Relaxed structures from a DFT study of a free-standing (101) film of 6 cation layers cut from tetragonal (P42/nmc) HfO2; indexed on a 3.6 × 3.6 × 5.2 Å cell, bare, doped with 1 Ti for Hf per 45 Å² cell

They can include metastable forms, forms that only their symmetry keeps from distorting, and reference structures, such as a clean host or a free molecule. Many lattices were held, and may come from another functional. Learned potentials proposed many of the starting structures, and made any amorphous part.

A film (23 Hf, 48 O and 1 Ti atoms), relaxed in r2SCAN+rVV10:
72
Lattice="7.1306 0 0 3.5653 6.2695 0 0 0 31" pbc="T T F"
O 4.18 5.976 6.99
O 8.946 3.966 7.243
O 5.251 3.383 7.409
O 3.685 0.086 7.454
Hf 7.118 4.208 7.971
Hf 1.781 0.872 8.102
O 7.204 2.052 8.12
Hf 3.548 4.459 8.09
Hf 5.191 1.431 8.212
O 3.334 2.261 8.754
O 5.462 5.387 9.118
O 9.445 5.942 9.116
O 7.63 3.975 9.922
O 5.364 2.023 10.228
O 1.543 1.384 10.344
O 3.631 4.254 10.446
Hf 3.376 2.245 10.891
Hf 8.879 5.318 10.959
O 3.591 0.11 11.099
Hf 5.16 5.619 11.117
Hf 7.085 2.426 11.205
O 6.882 0.264 11.731
O 8.936 3.424 12.006
O 5.873 3.956 12.092
O 4.05 2.018 12.885
O 1.781 0.063 13.215
O 8.662 5.697 13.329
O 7.169 2.263 13.385
Hf 6.938 0.249 13.887
Hf 5.277 3.334 13.95
Hf 8.711 3.664 14.041
O 3.565 4.403 14.035
Hf 3.497 0.471 14.143
O 6.874 4.534 14.686
O 5.375 1.463 14.982
O 2.271 2.005 15.05
O 0.462 0.039 15.865
O 8.903 4.376 16.165
O 3.581 0.297 16.332
O 5.072 3.732 16.279
Hf 6.928 4.548 16.831
Hf 1.698 1.37 16.906
Hf 5.132 1.689 17.01
O 7.115 2.437 16.999
Hf 3.471 4.766 17.127
O 3.293 2.569 17.636
O 5.368 5.753 17.938
O 5.811 0.033 18.031
O 7.579 4.342 18.831
O 5.321 2.405 19.123
O 1.492 1.768 19.247
O 3.552 4.594 19.316
Hf 3.338 2.592 19.789
Hf 8.788 5.656 19.898
O 3.542 0.485 19.968
Hf 5.176 5.965 19.959
Hf 7.006 2.801 20.1
O 6.885 0.57 20.558
O 8.855 3.793 20.964
O 5.85 4.342 20.993
O 4.006 2.504 21.729
O 1.686 0.416 22.079
O 8.73 6.171 22.158
O 7.006 2.49 22.282
Ti 6.999 0.579 22.45
Hf 5.313 3.751 22.941
Hf 8.722 4.06 22.967
Hf 3.529 1.081 23.09
O 3.565 4.947 23.221
O 6.95 4.903 23.626
O 2.216 2.413 23.842
O 5.02 2.058 24.01

A film (23 Hf, 48 O and 1 Ti atoms), relaxed in r2SCAN+rVV10:
72
Lattice="7.1306 0 0 3.5653 6.2695 0 0 0 31" pbc="T T F"
O 7.65 5.927 6.989
O 7.128 0.259 7.085
O 5.128 3.442 7.207
O 8.903 3.417 7.616
Hf 5.217 1.067 7.867
Hf 6.891 4.329 7.947
Hf 3.543 4.575 7.997
Hf 1.45 1.399 8.199
O 5.337 5.653 8.66
O 3.491 1.597 8.786
O 6.81 2.275 8.756
O 9.358 5.842 9.141
O 4.007 3.941 9.889
O 7.135 4.508 9.966
O 1.462 1.396 10.269
Hf 5.219 5.472 10.818
O 5.296 1.527 10.923
Hf 3.326 2.277 10.9
Hf 6.996 2.624 11.001
Hf 8.675 5.687 11.097
O 3.249 0.248 11.646
O 8.893 3.662 11.575
O 3.52 5.847 11.775
O 5.789 3.933 12.064
O 7.584 1.956 12.859
O 3.57 2.512 12.936
O 8.617 5.7 13.243
Hf 8.804 3.501 13.758
Hf 6.896 0.303 13.881
O 5.317 5.832 13.883
Hf 3.463 0.635 13.979
Hf 5.125 3.72 14.057
O 5.348 1.701 14.558
O 3.271 4.533 14.603
O 7.103 3.889 14.722
O 2.229 1.962 15.025
O 7.598 6.264 15.839
O 7.144 0.519 15.911
O 5.072 3.748 16.204
Hf 5.261 1.53 16.738
O 8.898 3.874 16.848
Hf 6.914 4.599 16.85
Hf 1.578 1.758 16.999
Hf 3.477 4.932 16.958
O 6.864 2.56 17.531
O 5.383 6.018 17.522
O 3.552 1.965 17.67
O 9.371 6.263 18.019
O 4.061 4.327 18.822
O 7.139 4.78 18.89
O 1.51 1.783 19.164
Hf 5.304 5.858 19.676
O 5.381 1.933 19.82
Hf 3.376 2.631 19.785
Hf 7.099 2.962 19.964
Hf 8.729 6.054 20.017
O 3.347 0.597 20.371
O 8.992 4.057 20.497
O 0.041 0.057 20.695
O 5.818 4.327 21.013
O 7.67 2.409 21.848
O 3.57 2.797 21.81
O 8.679 6.062 22.174
Hf 6.974 0.641 22.678
Hf 8.953 3.94 22.746
O 1.999 0.112 22.847
Ti 3.532 1.358 23.002
Hf 5.456 4.152 22.969
O 5.438 1.996 23.441
O 3.559 4.956 23.438
O 7.256 4.302 23.722
O 2.565 2.408 24.011

A film (23 Hf, 48 O and 1 Ti atoms), relaxed in r2SCAN+rVV10:
72
Lattice="7.1306 0 0 3.5653 6.2695 0 0 0 30.9" pbc="T T F"
O 4.176 6.005 7.023
O 8.941 3.997 7.275
O 5.245 3.413 7.442
O 3.68 0.116 7.487
Hf 7.112 4.237 8.003
Hf 1.776 0.901 8.136
Hf 3.543 4.489 8.123
Hf 5.186 1.46 8.245
O 7.2 2.081 8.151
O 3.329 2.29 8.789
O 5.457 5.416 9.152
O 9.441 5.972 9.15
O 7.626 4.004 9.955
O 5.359 2.054 10.261
O 1.537 1.413 10.377
O 3.626 4.284 10.482
Hf 3.37 2.274 10.926
Hf 8.874 5.347 10.993
O 3.586 0.139 11.131
Hf 5.155 5.648 11.149
Hf 7.08 2.456 11.238
O 6.875 0.294 11.765
O 8.931 3.452 12.041
O 5.869 3.986 12.126
O 4.048 2.045 12.919
O 1.776 0.095 13.246
O 7.163 2.293 13.419
O 8.655 5.725 13.361
Hf 6.931 0.278 13.916
Hf 5.272 3.362 13.984
Hf 8.706 3.694 14.079
O 3.561 4.432 14.065
Hf 3.491 0.5 14.177
O 6.866 4.565 14.72
O 5.373 1.488 15.017
O 2.267 2.035 15.086
O 0.468 0.063 15.892
O 8.899 4.417 16.197
O 5.066 3.757 16.312
O 3.575 0.328 16.368
Hf 1.688 1.382 16.94
Hf 6.92 4.579 16.866
Hf 5.129 1.717 17.043
O 7.112 2.464 17.028
Hf 3.472 4.802 17.159
O 3.276 2.603 17.665
O 5.368 5.776 17.99
O 5.822 0.071 18.066
O 7.584 4.36 18.856
O 5.316 2.445 19.152
O 1.462 1.764 19.267
O 3.57 4.632 19.336
Hf 3.317 2.618 19.778
O 3.536 0.513 19.943
Hf 8.788 5.675 19.927
Hf 5.154 6.004 20.035
Hf 7.018 2.82 20.105
O 6.844 0.579 20.686
O 8.927 3.798 20.935
O 5.837 4.363 21.062
O 4.016 2.481 21.732
O 1.851 0.475 22.176
O 7.169 2.595 22.233
O 8.524 6.015 22.208
Hf 6.762 0.612 22.735
Ti 3.429 1.212 22.908
Hf 5.388 3.727 22.973
Hf 8.672 3.985 22.965
O 3.587 4.899 23.283
O 5.326 1.773 23.776
O 2.463 2.386 23.877
O 6.964 4.563 23.865

A film (23 Hf, 48 O and 1 Ti atoms), relaxed in r2SCAN+rVV10:
72
Lattice="7.1306 0 0 3.5653 6.2695 0 0 0 30.4" pbc="T T F"
O 3.554 0.27 6.987
O 7.144 0.269 6.991
O 5.345 3.684 7.177
O 8.914 3.705 7.166
Hf 3.561 4.641 7.805
Hf 7.133 4.642 7.807
Hf 1.78 1.4 7.898
Hf 5.344 1.44 7.91
O 3.555 2.32 8.485
O 7.138 2.323 8.482
O 5.351 5.804 8.715
O 8.909 5.813 8.702
O 3.568 4.445 9.87
O 7.127 4.442 9.874
O 1.78 1.639 10.117
O 5.348 1.665 10.096
Hf 3.557 2.554 10.703
Hf 7.136 2.553 10.701
Hf 8.914 5.645 10.746
Hf 5.347 5.658 10.772
O 3.582 0.263 11.34
O 7.115 0.263 11.345
O 5.342 3.753 11.59
O 8.914 3.767 11.579
O 3.52 2.362 12.786
O 7.163 2.37 12.787
O 5.349 5.915 13.041
O 8.914 5.85 13.077
Hf 3.581 0.488 13.64
Hf 7.117 0.49 13.648
Hf 5.36 3.592 13.652
Hf 8.915 3.616 13.671
O 3.605 4.472 14.24
O 7.104 4.484 14.248
O 1.768 1.704 14.544
O 5.342 1.737 14.483
O 3.672 0.326 15.724
O 6.975 0.294 15.722
O 8.92 3.931 15.925
O 5.364 3.768 16.003
Hf 3.606 4.689 16.547
Hf 1.831 1.548 16.562
Hf 5.354 1.536 16.61
Hf 7.122 4.707 16.581
O 7.227 2.417 17.135
O 3.517 2.473 17.156
O 5.34 5.963 17.326
O 8.833 5.913 17.64
O 6.826 4.462 18.603
O 3.696 4.588 18.604
O 5.356 1.957 18.754
O 1.849 1.648 18.954
Hf 7.189 2.617 19.357
Hf 3.596 2.705 19.455
Hf 5.368 5.738 19.482
Ti 9.06 5.723 19.529
O 7.028 0.424 20.01
O 3.811 0.234 20.081
O 8.926 3.959 20.126
O 5.132 3.879 20.487
O 7.212 2.6 21.388
O 3.244 2.342 21.468
O 5.364 6.143 21.646
O 9.105 5.801 21.806
Hf 3.777 0.441 22.178
Hf 7.211 0.814 22.313
Hf 8.972 3.637 22.37
Hf 5.358 3.731 22.458
O 5.32 1.745 23.019
O 7.101 4.716 22.994
O 3.631 4.408 23.16
O 1.372 1.932 23.413

A film (23 Hf, 48 O and 1 Ti atoms), relaxed in r2SCAN+rVV10:
72
Lattice="7.1306 0 0 3.5653 6.2695 0 0 0 30.3" pbc="T T F"
O 3.544 0.242 6.991
O 7.101 0.244 6.988
O 5.322 3.673 7.174
O 8.886 3.669 7.175
Hf 3.539 4.618 7.81
Hf 7.103 4.616 7.808
Hf 1.755 1.4 7.907
Hf 5.321 1.392 7.905
O 3.539 2.295 8.486
O 7.103 2.296 8.483
O 5.318 5.789 8.712
O 8.892 5.784 8.716
O 3.544 4.416 9.876
O 7.1 4.418 9.873
O 1.753 1.634 10.11
O 5.323 1.632 10.112
Hf 3.539 2.527 10.709
Hf 7.103 2.533 10.704
Hf 5.319 5.627 10.762
Hf 8.888 5.633 10.766
O 3.536 0.243 11.33
O 7.104 0.235 11.356
O 5.323 3.74 11.598
O 8.887 3.743 11.592
O 3.537 2.341 12.796
O 7.113 2.345 12.783
O 5.328 5.862 13.074
O 8.877 5.869 13.069
Hf 3.536 0.473 13.649
Hf 7.103 0.475 13.659
Hf 5.323 3.594 13.673
Hf 8.874 3.579 13.663
O 3.528 4.463 14.227
O 7.104 4.432 14.288
O 1.736 1.713 14.538
O 5.353 1.72 14.531
O 3.553 0.307 15.685
O 7.119 0.287 15.753
O 8.903 3.82 15.994
O 5.288 3.86 15.987
Hf 3.519 4.686 16.54
Hf 5.292 1.535 16.591
Hf 1.745 1.567 16.61
Hf 7.104 4.693 16.613
O 7.071 2.451 17.089
O 3.537 2.386 17.242
O 8.788 5.947 17.468
O 5.471 5.975 17.494
O 3.55 4.599 18.565
O 7.197 4.399 18.744
O 5.392 1.81 18.897
O 1.64 1.947 18.9
Ti 7.047 2.61 19.365
Hf 3.54 2.705 19.516
Hf 5.244 5.735 19.523
Hf 8.892 5.779 19.55
O 3.474 0.411 20.056
O 7.1 0.418 20.088
O 5.199 3.89 20.314
O 9.254 4.005 20.474
O 7.193 2.648 21.252
O 3.721 2.416 21.593
O 5.259 5.94 21.73
O 8.868 6.15 21.761
Hf 3.408 0.527 22.262
Hf 7.084 0.865 22.261
Hf 5.297 3.731 22.389
Hf 8.952 3.761 22.44
O 7.144 4.696 23.001
O 1.745 1.795 23.126
O 3.545 4.563 23.131
O 5.759 1.993 23.312

A film (23 Hf, 48 O and 1 Ti atoms), relaxed in r2SCAN+rVV10:
72
Lattice="7.1306 0 0 3.5653 6.2695 0 0 0 30.3" pbc="T T F"
O 3.571 0.243 6.997
O 7.13 0.244 6.993
O 5.359 3.67 7.179
O 8.919 3.667 7.18
Hf 3.574 4.616 7.814
Hf 7.138 4.616 7.813
Hf 1.795 1.399 7.911
Hf 5.361 1.392 7.909
O 3.576 2.299 8.482
O 7.14 2.291 8.496
O 5.35 5.786 8.715
O 8.921 5.783 8.718
O 3.574 4.416 9.881
O 7.134 4.418 9.877
O 1.799 1.631 10.113
O 5.352 1.629 10.115
Hf 3.576 2.531 10.705
Hf 7.14 2.526 10.712
Hf 5.359 5.626 10.765
Hf 8.921 5.631 10.768
O 7.142 0.246 11.328
O 3.573 0.23 11.364
O 5.36 3.738 11.599
O 8.913 3.74 11.594
O 3.566 2.347 12.782
O 7.139 2.339 12.802
O 5.346 5.86 13.076
O 8.935 5.866 13.071
Hf 3.574 0.474 13.66
Hf 7.142 0.472 13.652
Hf 5.354 3.592 13.675
Hf 8.933 3.579 13.665
O 7.149 4.465 14.226
O 3.573 4.428 14.297
O 1.816 1.712 14.537
O 5.319 1.717 14.532
O 7.125 0.309 15.686
O 3.559 0.285 15.756
O 8.9 3.818 15.996
O 5.392 3.855 15.99
Hf 7.156 4.686 16.543
Hf 5.383 1.535 16.593
Hf 1.8 1.565 16.61
Hf 3.573 4.69 16.614
O 3.603 2.453 17.084
O 7.14 2.38 17.25
O 9.023 5.945 17.47
O 5.206 5.971 17.493
O 7.128 4.599 18.567
O 3.488 4.398 18.747
O 5.278 1.81 18.898
O 1.91 1.939 18.901
Ti 3.626 2.609 19.371
Hf 7.136 2.701 19.516
Hf 5.429 5.733 19.524
Hf 8.914 5.776 19.55
O 3.575 0.409 20.097
O 7.198 0.414 20.053
O 5.484 3.889 20.32
O 8.563 3.996 20.468
O 3.491 2.641 21.258
O 6.968 2.418 21.596
O 5.408 5.941 21.73
O 8.942 6.14 21.76
Hf 7.263 0.528 22.265
Hf 3.591 0.852 22.265
Hf 5.377 3.728 22.391
Hf 8.855 3.755 22.439
O 3.533 4.688 23.005
O 1.808 1.793 23.132
O 7.131 4.573 23.123
O 4.932 1.979 23.307

A film (23 Hf, 48 O and 1 Ti atoms), relaxed in r2SCAN+rVV10:
72
Lattice="7.1306 0 0 3.5653 6.2695 0 0 0 30.7" pbc="T T F"
O 7.728 5.989 6.983
O 5.363 3.979 7.235
O 0.102 0.099 7.447
O 8.799 3.396 7.403
Hf 3.536 4.221 7.964
Hf 5.329 0.884 8.095
O 3.622 2.065 8.114
Hf 7.096 4.472 8.083
Hf 1.608 1.444 8.205
O 6.882 2.274 8.749
O 9.009 5.401 9.113
O 5.861 5.955 9.109
O 4.047 3.988 9.916
O 1.78 2.035 10.222
O 5.09 1.398 10.338
O 7.178 4.268 10.439
Hf 6.922 2.259 10.885
Hf 5.296 5.333 10.953
O 7.138 0.123 11.094
Hf 8.707 5.633 11.111
Hf 3.501 2.439 11.199
O 3.298 0.276 11.726
O 5.353 3.439 12
O 2.286 3.967 12.085
O 7.593 2.03 12.882
O 5.329 0.079 13.209
O 5.078 5.712 13.328
O 3.585 2.276 13.378
Hf 3.354 0.264 13.884
Hf 8.822 3.344 13.944
Hf 5.13 3.677 14.036
O 7.112 4.416 14.029
Hf 7.042 0.487 14.139
O 3.288 4.546 14.673
O 1.795 1.479 14.984
O 5.812 2.018 15.054
O 4.009 0.054 15.859
O 5.311 4.376 16.161
O 7.123 0.312 16.332
O 8.616 3.738 16.27
Hf 3.33 4.568 16.813
Hf 5.239 1.379 16.915
Hf 1.538 1.699 17.019
O 3.519 2.442 17.082
Hf 7.014 4.772 17.125
O 6.836 2.581 17.643
O 8.898 5.776 17.941
O 2.243 0.043 18.019
O 3.971 4.404 18.781
O 1.655 2.415 19.119
O 5.134 1.793 19.236
O 7.106 4.541 19.299
Ti 6.915 2.628 19.689
Hf 5.204 5.638 19.88
Hf 3.454 2.799 20
Hf 8.697 6.006 19.977
O 7.081 0.545 20.127
O 3.261 0.598 20.539
O 5.314 3.773 20.835
O 9.451 4.357 20.912
O 7.541 2.617 21.527
O 5.226 0.286 22.087
O 3.562 2.583 22.115
O 5.057 5.976 22.075
Hf 3.233 0.601 22.64
Hf 7.036 1.031 22.657
Hf 8.916 3.77 22.807
Hf 5.126 3.913 22.87
O 7.103 4.846 23.245
O 1.714 1.793 23.616
O 3.383 4.702 23.636
O 5.889 2.29 23.717

A film (23 Hf, 48 O and 1 Ti atoms), relaxed in r2SCAN+rVV10:
72
Lattice="7.1306 0 0 3.5653 6.2695 0 0 0 30.3" pbc="T T F"
O 0.194 0.259 7
O 3.58 0.308 7.177
O 8.875 3.74 7.245
O 5.401 3.663 7.284
Hf 7.154 4.636 7.889
Hf 3.561 4.683 7.932
Hf 1.732 1.359 7.984
Hf 5.258 1.525 8.036
O 3.519 2.45 8.521
O 7.118 2.251 8.671
O 5.302 5.774 8.843
O 9.061 5.866 8.779
O 7.215 4.478 9.905
O 3.558 4.458 10.071
O 1.848 1.617 10.216
O 5.236 1.663 10.201
Hf 7.126 2.536 10.826
Hf 3.521 2.583 10.788
Hf 8.905 5.657 10.842
Hf 5.325 5.68 10.894
O 7.111 0.381 11.289
O 3.563 0.155 11.594
O 8.789 3.748 11.704
O 5.519 3.774 11.697
O 3.591 2.426 12.801
O 7.14 2.24 13.025
O 5.16 5.928 13.171
O 9.092 5.906 13.168
Ti 7.114 0.485 13.705
Hf 3.569 0.509 13.753
Hf 5.334 3.582 13.767
Hf 8.934 3.591 13.774
O 7.131 4.572 14.193
O 3.572 4.337 14.468
O 2.008 1.741 14.615
O 5.163 1.724 14.608
O 7.143 0.364 15.604
O 3.579 0.273 15.878
O 5.427 3.812 16.042
O 8.846 3.822 16.045
Hf 1.807 1.549 16.645
Hf 5.34 1.548 16.647
Hf 3.573 4.718 16.606
Hf 7.133 4.689 16.651
O 3.572 2.489 17.195
O 7.14 2.349 17.288
O 5.229 5.934 17.486
O 9.059 5.938 17.492
O 3.58 4.525 18.746
O 7.142 4.567 18.679
O 1.827 1.75 18.957
O 5.321 1.754 18.955
Hf 7.14 2.636 19.528
Hf 3.574 2.653 19.542
Hf 5.339 5.747 19.587
Hf 8.938 5.747 19.587
O 3.574 0.338 20.212
O 7.138 0.413 20.166
O 5.402 3.85 20.415
O 8.887 3.85 20.414
O 3.581 2.492 21.58
O 7.148 2.485 21.593
O 5.331 5.968 21.802
O 8.945 5.967 21.804
Hf 3.568 0.58 22.375
Hf 7.134 0.624 22.401
Hf 5.354 3.652 22.482
Hf 8.929 3.652 22.482
O 3.576 4.581 23.134
O 7.141 4.622 23.107
O 1.805 1.75 23.299
O 5.366 1.751 23.3

A film (23 Hf, 48 O and 1 Ti atoms), relaxed in r2SCAN+rVV10:
72
Lattice="7.1306 0 0 3.5653 6.2695 0 0 0 30.2" pbc="T T F"
O 3.563 0.294 6.978
O 7.124 0.294 6.982
O 8.915 3.733 7.145
O 5.346 3.692 7.173
Hf 3.56 4.66 7.796
Hf 7.135 4.662 7.798
Hf 1.786 1.42 7.878
Hf 5.351 1.464 7.903
O 3.542 2.344 8.477
O 7.156 2.349 8.472
O 5.349 5.828 8.686
O 8.907 5.822 8.698
O 3.604 4.465 9.862
O 7.089 4.463 9.867
O 1.781 1.631 10.112
O 5.351 1.705 10.065
Hf 3.549 2.566 10.69
Hf 7.148 2.566 10.689
Hf 8.913 5.66 10.736
Hf 5.348 5.678 10.751
O 3.601 0.294 11.32
O 7.095 0.29 11.324
O 8.916 3.788 11.531
O 5.343 3.746 11.598
O 3.432 2.377 12.79
O 7.264 2.378 12.786
O 5.349 5.964 12.99
O 8.911 5.825 13.081
Hf 3.581 0.496 13.631
Hf 7.114 0.496 13.631
Hf 5.345 3.626 13.626
Hf 8.912 3.595 13.671
O 3.636 4.499 14.233
O 7.057 4.494 14.234
O 5.35 1.772 14.397
O 1.78 1.68 14.674
O 3.774 0.311 15.663
O 6.925 0.313 15.665
O 8.913 3.973 15.81
O 5.345 3.744 16.084
Hf 5.346 1.533 16.523
Hf 3.545 4.73 16.506
Hf 7.148 4.728 16.504
Ti 1.776 1.566 16.575
O 3.381 2.395 17.108
O 7.307 2.401 17.109
O 5.347 6.078 17.251
O 8.915 5.886 17.474
O 3.711 4.554 18.576
O 6.991 4.561 18.574
O 5.344 1.876 18.682
O 1.776 1.674 18.991
Hf 3.559 2.649 19.402
Hf 7.125 2.654 19.414
Hf 5.343 5.777 19.444
Hf 8.898 5.743 19.494
O 3.637 0.412 20.071
O 7.039 0.401 20.071
O 8.908 3.866 20.216
O 5.365 3.821 20.35
O 3.49 2.513 21.458
O 7.227 2.488 21.473
O 5.34 6.029 21.592
O 8.9 5.891 21.759
Hf 3.541 0.627 22.272
Hf 7.106 0.583 22.257
Hf 8.909 3.639 22.339
Hf 5.351 3.674 22.376
O 3.606 4.626 22.998
O 7.088 4.608 23.005
O 5.349 1.75 23.113
O 1.83 1.734 23.222

A film (23 Hf, 48 O and 1 Ti atoms), relaxed in r2SCAN+rVV10:
72
Lattice="7.1306 0 0 3.5653 6.2695 0 0 0 30.2" pbc="T T F"
O 3.564 0.29 7.032
O 7.128 0.299 6.993
O 5.368 3.711 7.187
O 8.894 3.711 7.187
Hf 3.566 4.665 7.838
Hf 7.131 4.655 7.813
Hf 1.785 1.441 7.925
Hf 5.35 1.439 7.925
O 7.132 2.318 8.546
O 3.567 2.378 8.462
O 5.312 5.823 8.725
O 8.948 5.822 8.725
O 3.566 4.456 9.925
O 7.13 4.478 9.866
O 1.82 1.66 10.122
O 5.313 1.66 10.121
Hf 3.567 2.573 10.719
Hf 7.132 2.568 10.723
Hf 5.353 5.664 10.777
Hf 8.91 5.664 10.777
O 7.131 0.33 11.296
O 3.566 0.232 11.434
O 5.406 3.767 11.601
O 8.856 3.767 11.601
O 3.566 2.402 12.759
O 7.132 2.369 12.863
O 5.283 5.879 13.073
O 8.98 5.878 13.074
Hf 7.131 0.51 13.631
Hf 3.566 0.478 13.68
Hf 5.349 3.616 13.683
Hf 8.913 3.616 13.683
O 7.131 4.561 14.099
O 3.566 4.392 14.404
O 5.214 1.735 14.55
O 1.919 1.735 14.55
O 7.131 0.385 15.643
O 3.567 0.184 15.841
O 5.521 3.9 15.996
O 8.742 3.9 15.996
Ti 7.131 4.698 16.543
Hf 1.762 1.543 16.606
Hf 5.37 1.543 16.606
Hf 3.566 4.745 16.583
O 3.566 2.529 17.032
O 7.132 2.337 17.277
O 5.142 5.968 17.451
O 9.122 5.969 17.452
O 7.132 4.616 18.457
O 3.567 4.521 18.715
O 1.85 1.769 18.87
O 5.283 1.77 18.87
Hf 7.131 2.686 19.432
Hf 3.566 2.655 19.457
Hf 5.333 5.772 19.498
Hf 8.93 5.772 19.498
O 7.131 0.459 20.064
O 3.566 0.328 20.152
O 5.472 3.876 20.314
O 8.793 3.876 20.313
O 3.567 2.536 21.467
O 7.133 2.491 21.533
O 5.307 5.975 21.726
O 8.956 5.974 21.726
Hf 3.565 0.609 22.304
Hf 7.131 0.631 22.307
Hf 5.351 3.676 22.39
Hf 8.913 3.676 22.39
O 7.132 4.653 23.022
O 3.567 4.58 23.057
O 1.832 1.769 23.207
O 5.304 1.768 23.206
